Relaxed structures: P6/mmm ScB2(10-11) on P63/mmc Ti2AlC(0001)

5 cells of ScB2(10-11) on 9 of Ti2AlC(0001), with [4-51-3] along [11-20]; the film is strained by +2.7% and +0.9% in the plane and −0.4% along its normal. The learned potential PET-MAD placed the film on the substrate, for up to three pairs of terminations. DFT then relaxed up to 6 Å on each side of the interface, with the rest of the substrate held and the rest of the film rigid, and the same atoms of each slab alone.

The interface (18 Al, 60 B, 18 C, 30 Sc and 36 Ti atoms), relaxed in r2SCAN+rVV10:
162
Lattice="9.156 0 0 -4.578 7.9293 0 0 0 38.4" pbc="T T F"
Al 0.006 1.76 6.951
Al 3.058 1.76 6.951
Al 6.11 1.76 6.951
Al -1.52 4.403 6.951
Al 1.532 4.403 6.951
Al 4.584 4.403 6.951
Al -3.046 7.046 6.951
Al 0.006 7.046 6.951
Al 3.058 7.046 6.951
Ti 1.527 0.881 9.184
Ti 4.579 0.881 9.184
Ti 7.631 0.881 9.184
Ti 0.001 3.524 9.184
Ti 3.053 3.524 9.184
Ti 6.105 3.524 9.184
Ti -1.525 6.167 9.184
Ti 1.527 6.167 9.184
Ti 4.579 6.167 9.184
C 0.001 -0.001 10.347
C 3.053 -0.001 10.347
C 6.105 -0.001 10.347
C -1.525 2.642 10.347
C 1.527 2.642 10.347
C 4.579 2.642 10.347
C -3.051 5.285 10.347
C 0.001 5.285 10.347
C 3.053 5.285 10.347
Ti 0.001 1.762 11.493
Ti 3.053 1.762 11.493
Ti 6.105 1.762 11.493
Ti -1.525 4.405 11.493
Ti 1.527 4.405 11.493
Ti 4.579 4.405 11.493
Ti -3.051 7.048 11.493
Ti 0.001 7.048 11.493
Ti 3.053 7.048 11.493
Al 1.526 0.881 13.742
Al 4.578 0.881 13.742
Al 7.63 0.881 13.742
Al 0 3.524 13.742
Al 3.052 3.524 13.742
Al 6.104 3.524 13.742
Al -1.526 6.167 13.742
Al 1.526 6.167 13.742
Al 4.578 6.167 13.742
Ti -0.005 1.757 16.007
Ti 3.069 1.783 16.029
Ti 6.127 1.761 16.031
Ti -1.532 4.382 16.015
Ti 1.533 4.388 15.994
Ti 4.571 4.399 16.03
Ti -3.023 7.027 15.991
Ti 0.008 7.062 16.008
Ti 3.046 7.051 15.998
C 6.129 0.007 17.145
C -0.01 5.279 17.13
C 3.031 5.293 17.141
C -4.562 7.904 17.091
C 3.086 0.02 17.168
C 1.539 2.626 17.166
C 7.63 2.618 17.205
C 4.569 2.658 17.181
C -3.034 5.277 17.153
Ti 1.53 0.802 18.239
Ti 1.459 6.143 18.243
Ti 4.649 0.961 18.321
Ti 0.038 3.518 18.266
Ti 6.088 3.516 18.332
Ti -1.518 6.16 18.328
Ti 4.561 6.175 18.251
Ti 7.723 0.824 18.406
Ti 2.973 3.599 18.432
B 1.102 4.142 20.22
B 4.543 7.391 20.232
B 6.411 0.964 20.319
B 3.704 2.484 20.349
B -1.903 5.483 20.41
Sc -1.443 3.107 20.747
B -2.921 6.963 20.741
Sc 1.294 1.606 20.757
Sc 4.943 4.705 20.75
B -0.127 5.367 20.78
Sc 2.267 6.332 20.762
Sc -0.575 7.828 20.757
B 5.334 2.199 20.932
B 8.044 0.622 21.002
B 2.625 3.753 21.008
B 2.249 0.025 22.427
B -0.516 1.607 22.444
B 3.182 4.761 22.447
B 0.421 6.364 22.423
B 5.898 3.165 22.477
Sc 6.274 0.657 22.792
Sc 3.537 2.235 22.798
Sc 0.799 3.836 22.761
Sc -1.963 5.405 22.792
Sc 4.451 7.01 22.76
B 1.151 1.29 23.154
B -1.596 2.88 23.169
B 4.822 4.461 23.174
B 2.071 6.047 23.156
B -0.683 7.625 23.151
B 4.457 0.668 24.584
B 1.716 2.262 24.578
B -1.031 3.85 24.581
B 5.38 5.436 24.582
B 2.631 7.022 24.58
Sc -0.663 1.318 24.931
Sc 5.743 2.897 24.935
Sc 3.002 4.488 24.932
Sc 0.254 6.065 24.919
Sc -2.501 7.654 24.92
B 6.119 0.374 25.29
B 3.373 1.96 25.29
B 0.626 3.546 25.29
B -2.121 5.132 25.29
B 4.288 6.718 25.29
B 6.689 1.36 26.721
B 3.942 2.946 26.721
B 1.195 4.532 26.721
B -1.552 6.118 26.721
B -4.298 7.704 26.721
Sc 4.306 0.409 27.076
Sc 1.559 1.995 27.076
Sc -1.188 3.581 27.076
Sc 5.221 5.166 27.076
Sc 2.475 6.752 27.076
B 8.345 1.055 27.425
B 5.598 2.641 27.425
B 2.851 4.227 27.425
B 0.104 5.813 27.425
B -2.643 7.399 27.425
B 2.494 0.44 28.876
B -0.253 2.026 28.876
B 6.156 3.612 28.876
B 3.409 5.198 28.876
B 0.663 6.784 28.876
Sc 6.523 1.077 29.165
Sc 3.776 2.663 29.165
Sc 1.029 4.249 29.165
Sc -1.718 5.835 29.165
Sc 4.692 7.421 29.165
B 4.137 0.112 29.582
B 1.39 1.698 29.582
B -1.356 3.284 29.582
B 5.053 4.87 29.582
B 2.306 6.455 29.582
B 4.74 1.156 31.056
B 1.993 2.742 31.056
B -0.754 4.328 31.056
B 5.656 5.914 31.056
B 2.909 7.5 31.056
Sc 2.344 0.183 31.388
Sc -0.402 1.769 31.388
Sc 6.007 3.355 31.388
Sc 3.26 4.941 31.388
Sc 0.513 6.527 31.388
B 6.397 0.853 31.499
B 3.65 2.439 31.499
B 0.903 4.025 31.499
B -1.843 5.611 31.499
B 4.566 7.197 31.499

The strained slab of P6/mmm ScB2(10-11) alone (60 B and 30 Sc atoms), relaxed in r2SCAN+rVV10:
90
Lattice="9.156 0 0 -4.578 7.9293 0 0 0 24" pbc="T T F"
B 6.417 0.866 6.504
B 3.669 2.453 6.505
B 0.922 4.038 6.504
B -1.824 5.624 6.504
B 4.585 7.21 6.504
Sc 1.303 1.525 6.613
Sc -1.444 3.111 6.613
Sc 4.965 4.697 6.613
Sc 2.218 6.283 6.613
Sc -0.529 7.869 6.613
B 8.072 0.561 6.952
B 5.324 2.147 6.952
B 2.577 3.733 6.952
B -0.169 5.319 6.952
B -2.916 6.905 6.953
B 2.262 0.016 8.415
B -0.485 1.602 8.415
B 5.924 3.187 8.415
B 3.178 4.773 8.415
B 0.431 6.359 8.415
Sc 6.275 0.622 8.829
Sc 3.528 2.208 8.829
Sc 0.781 3.794 8.829
Sc -1.966 5.38 8.829
Sc 4.444 6.966 8.829
B 1.159 1.277 9.127
B -1.588 2.863 9.127
B 4.822 4.449 9.127
B 2.075 6.034 9.127
B -0.672 7.62 9.127
B 4.458 0.649 10.572
B 1.711 2.235 10.572
B -1.035 3.821 10.572
B 5.374 5.407 10.572
B 2.627 6.992 10.572
Sc -0.662 1.294 10.906
Sc 5.747 2.88 10.906
Sc 3 4.466 10.906
Sc 0.253 6.052 10.906
Sc -2.493 7.638 10.906
B 6.117 0.35 11.286
B 3.371 1.936 11.286
B 0.624 3.522 11.286
B -2.123 5.108 11.286
B 4.286 6.694 11.286
B 6.687 1.336 12.717
B 3.94 2.922 12.717
B 1.193 4.508 12.717
B -1.553 6.094 12.717
B -4.3 7.68 12.717
Sc 4.304 0.385 13.072
Sc 1.557 1.971 13.072
Sc -1.19 3.557 13.072
Sc 5.22 5.143 13.072
Sc 2.473 6.728 13.072
B 8.343 1.032 13.422
B 5.596 2.617 13.422
B 2.849 4.203 13.422
B 0.102 5.789 13.422
B -2.645 7.375 13.422
B 2.492 0.416 14.872
B -0.255 2.002 14.872
B 6.154 3.588 14.872
B 3.408 5.174 14.872
B 0.661 6.76 14.872
Sc 6.521 1.053 15.161
Sc 3.774 2.639 15.161
Sc 1.027 4.225 15.161
Sc -1.719 5.811 15.161
Sc 4.69 7.397 15.161
B 4.135 0.088 15.579
B 1.389 1.674 15.579
B -1.358 3.26 15.579
B 5.051 4.846 15.579
B 2.304 6.431 15.579
B 4.738 1.132 17.053
B 1.991 2.718 17.053
B -0.756 4.304 17.053
B 5.654 5.89 17.053
B 2.907 7.476 17.053
Sc 2.342 0.16 17.384
Sc -0.404 1.745 17.384
Sc 6.005 3.331 17.384
Sc 3.258 4.917 17.384
Sc 0.511 6.503 17.384
B 6.395 0.83 17.495
B 3.648 2.415 17.495
B 0.902 4.001 17.495
B -1.845 5.587 17.495
B 4.564 7.173 17.495

The interface (18 Al, 60 B, 18 C, 30 Sc and 36 Ti atoms), relaxed in r2SCAN+rVV10:
162
Lattice="9.156 0 0 -4.578 7.9293 0 0 0 38.4" pbc="T T F"
Ti 0.001 1.76 7.071
Ti 3.053 1.76 7.071
Ti 6.105 1.76 7.071
Ti -1.525 4.403 7.071
Ti 1.527 4.403 7.071
Ti 4.579 4.403 7.071
Ti -3.051 7.046 7.071
Ti 0.001 7.046 7.071
Ti 3.053 7.046 7.071
C -1.524 2.64 8.221
C 1.528 2.64 8.221
C 4.58 2.64 8.221
C -3.05 5.283 8.221
C 0.002 5.283 8.221
C 3.054 5.283 8.221
C -4.576 7.926 8.221
C -1.524 7.926 8.221
C 1.528 7.926 8.221
Ti 1.529 0.878 9.369
Ti 4.581 0.878 9.369
Ti 7.633 0.878 9.369
Ti 0.003 3.522 9.369
Ti 3.055 3.522 9.369
Ti 6.107 3.522 9.369
Ti -1.523 6.165 9.369
Ti 1.529 6.165 9.369
Ti 4.581 6.165 9.369
Al 0 1.762 11.628
Al 3.052 1.762 11.628
Al 6.104 1.762 11.628
Al -1.526 4.405 11.628
Al 1.526 4.405 11.628
Al 4.578 4.405 11.628
Al -3.052 7.048 11.628
Al 0 7.048 11.628
Al 3.052 7.048 11.628
Ti 1.514 0.858 13.899
Ti 4.562 0.882 13.886
Ti 7.639 0.883 13.874
Ti -0.001 3.529 13.868
Ti 3.067 3.525 13.926
Ti 6.062 3.544 13.913
Ti -1.534 6.157 13.916
Ti 1.55 6.156 13.882
Ti 4.589 6.161 13.941
C 6.116 0.006 14.988
C 1.512 2.625 15.019
C 7.599 2.666 14.977
C 0.02 5.277 15.032
C -1.529 7.895 15.031
C 0.002 0.009 15.061
C 4.555 2.65 15.097
C 3.076 5.285 15.089
C 6.091 5.285 15.098
Ti 6.083 1.752 16.124
Ti 1.534 4.374 16.146
Ti 3.002 1.688 16.165
Ti -0.06 1.828 16.151
Ti -1.509 4.399 16.161
Ti 0.088 7.035 16.152
Ti 3.043 7.078 16.173
Ti 4.583 4.41 16.339
Ti -3.059 7.054 16.284
Al 1.127 1.059 18.318
Al 7.273 2.731 18.252
Al 1.719 5.941 18.254
Al -1.168 7.679 18.33
Al 5.879 0.523 18.635
Al 0.517 3.603 18.632
Al 3.402 2.425 18.702
Al -2.465 5.324 18.672
Al 4.303 6.648 18.652
B 4.205 0.665 20.246
B 1.503 2.226 20.236
B -1.282 3.8 20.184
B 2.376 6.974 20.183
B 5.128 5.382 20.301
Sc 8.271 1.252 20.509
Sc 5.502 2.876 20.541
Sc 2.764 4.462 20.533
Sc -0.025 6.045 20.524
Sc -2.748 7.598 20.624
B 5.878 0.341 20.899
B 3.158 1.977 20.914
B 0.38 3.509 20.896
B -2.364 5.11 20.907
B 4.057 6.686 20.9
B 6.46 1.333 22.293
B 3.704 2.925 22.327
B 0.951 4.509 22.293
B -1.784 6.082 22.326
B 4.608 7.681 22.319
Sc -1.424 3.545 22.644
Sc 2.233 6.72 22.642
Sc 4.077 0.386 22.662
Sc 1.32 1.976 22.657
Sc 4.981 5.134 22.677
B 8.107 1.032 23.01
B 5.366 2.621 23.015
B 2.613 4.21 23.012
B -0.132 5.788 23.013
B -2.882 7.372 23.037
B -0.489 2.006 24.447
B 5.929 3.588 24.45
B 3.169 5.181 24.448
B 0.433 6.76 24.447
B 2.256 0.414 24.454
Sc 6.293 1.058 24.791
Sc 3.547 2.646 24.801
Sc 0.797 4.23 24.792
Sc -1.947 5.813 24.801
Sc 4.457 7.402 24.8
B 3.917 0.117 25.158
B 1.17 1.703 25.158
B -1.576 3.289 25.158
B 4.833 4.875 25.158
B 2.086 6.46 25.158
B 4.487 1.103 26.59
B 1.74 2.689 26.59
B -1.007 4.275 26.59
B 5.402 5.861 26.59
B 2.655 7.446 26.59
Sc 2.104 0.151 26.944
Sc -0.643 1.737 26.944
Sc 5.766 3.323 26.944
Sc 3.019 4.909 26.944
Sc 0.272 6.495 26.944
B 6.142 0.798 27.294
B 3.396 2.384 27.294
B 0.649 3.97 27.294
B -2.098 5.556 27.294
B 4.311 7.141 27.294
B 0.292 0.183 28.745
B 6.701 1.769 28.745
B 3.954 3.355 28.745
B 1.207 4.941 28.745
B -1.54 6.527 28.745
Sc 4.321 0.82 29.033
Sc 1.574 2.406 29.033
Sc -1.173 3.991 29.033
Sc 5.236 5.577 29.033
Sc 2.489 7.163 29.033
B -0.812 1.44 29.451
B 5.597 3.026 29.451
B 2.851 4.612 29.451
B 0.104 6.198 29.451
B -2.643 7.784 29.451
B 2.538 0.899 30.925
B -0.209 2.485 30.925
B 6.2 4.07 30.925
B 3.453 5.656 30.925
B 0.707 7.242 30.925
Sc 6.551 1.512 31.256
Sc 3.805 3.098 31.256
Sc 1.058 4.684 31.256
Sc -1.689 6.27 31.256
Sc -4.436 7.856 31.256
B 4.195 0.596 31.368
B 1.448 2.182 31.368
B -1.299 3.768 31.368
B 5.11 5.354 31.368
B 2.364 6.939 31.368
